Relaxed point defects in LaSi (Cmcm)

Each is one defect in a periodic cell, named by the atoms that it adds and removes. Nearby atoms may have rearranged, and its site needn't be the most stable one. Unless it was free, the lattice is the bulk crystal's, which may come from another functional.

One La vacancy (La23Si24, net moment 0.3 μB), relaxed in r2SCAN:
47
Lattice="6.914 6.7346 -6.6495 6.914 -6.7346 -6.6495 13.828 0 -26.5978" pbc="T T T"
La 23.035 3.697 -34.901
Si 23.065 -1.201 -33.691
Si 20.742 -5.484 -32.811
Si 23.082 1.197 -32.816
La 20.742 2.93 -31.585
Si 18.402 1.197 -30.353
Si 18.419 -1.201 -29.479
La 20.742 0.61 -28.376
La 18.449 -6.029 -28.262
La 16.121 0.705 -28.258
La 18.449 3.697 -28.269
Si 18.423 -1.211 -27.023
Si 18.442 1.226 -26.175
La 16.122 -0.682 -24.935
La 16.109 3.076 -24.935
Si 16.168 -5.538 -23.704
Si 18.442 1.226 -23.696
Si 13.828 1.25 -23.709
Si 13.828 -1.239 -22.865
La 16.121 -3.037 -21.619
La 16.121 0.705 -21.613
La 13.828 3.72 -21.611
Si 13.828 -1.215 -20.394
Si 13.828 1.221 -19.533
La 13.828 -3.706 -18.286
La 11.578 -0.713 -18.286
La 11.527 3.01 -18.286
Si 13.828 1.221 -17.039
Si 9.237 -1.201 -16.18
Si 13.828 -1.215 -16.178
Si 11.509 5.524 -16.199
La 11.535 -3.037 -14.953
La 11.535 0.705 -14.959
Si 9.233 -1.211 -13.724
Si 9.214 1.226 -12.876
La 9.215 -3.725 -11.637
La 6.914 -0.677 -11.637
La 11.534 -0.682 -11.637
La 9.164 6.021 -11.637
Si 9.214 1.226 -10.397
Si 9.233 -1.211 -9.549
La 6.914 -3.015 -8.312
La 6.914 0.61 -8.196
Si 4.591 -1.201 -7.093
Si 6.914 5.495 -7.058
Si 4.574 1.197 -6.219
La 4.633 -3.658 -4.987

One Si vacancy (La24Si23, net moment 1.8 μB), relaxed in r2SCAN:
47
Lattice="6.914 6.7346 -6.6495 6.914 -6.7346 -6.6495 13.828 0 -26.5978" pbc="T T T"
La 23.065 3.689 -34.938
Si 23.037 -1.197 -33.686
Si 23.041 1.216 -32.817
La 20.742 -0.699 -31.592
La 20.742 3.019 -31.561
Si 18.427 1.201 -30.329
Si 18.438 -1.211 -29.495
La 16.111 0.666 -28.265
La 18.421 3.736 -28.281
La 18.445 -6.013 -28.24
La 20.742 0.71 -28.243
Si 18.414 -1.199 -27.007
Si 18.381 1.225 -26.186
La 16.063 -0.663 -24.952
La 16.076 3.038 -24.907
Si 16.143 -5.534 -23.679
Si 18.404 1.234 -23.711
Si 13.828 1.245 -23.597
Si 13.828 -1.157 -22.813
La 16.149 -2.999 -21.632
La 16.125 0.721 -21.591
La 13.828 3.737 -21.563
Si 13.828 -1.232 -20.343
Si 13.828 1.208 -19.492
La 13.828 -3.735 -18.315
La 11.5 -0.722 -18.291
La 11.512 3.02 -18.265
Si 13.828 1.191 -17.053
Si 13.828 -1.282 -16.242
Si 9.217 -1.211 -16.196
Si 11.499 5.559 -16.231
La 11.505 -3.046 -14.989
La 11.545 0.666 -14.967
Si 9.242 -1.199 -13.708
Si 9.275 1.225 -12.887
La 11.593 -0.663 -11.654
La 9.23 -3.714 -11.615
La 6.914 -0.68 -11.631
La 9.242 6.013 -11.642
Si 9.252 1.234 -10.412
Si 9.243 -1.175 -9.582
La 6.914 -2.918 -8.427
La 6.914 0.748 -8.333
Si 6.914 5.356 -7.165
Si 4.619 -1.197 -7.088
Si 4.615 1.216 -6.219
La 4.666 -3.697 -4.959
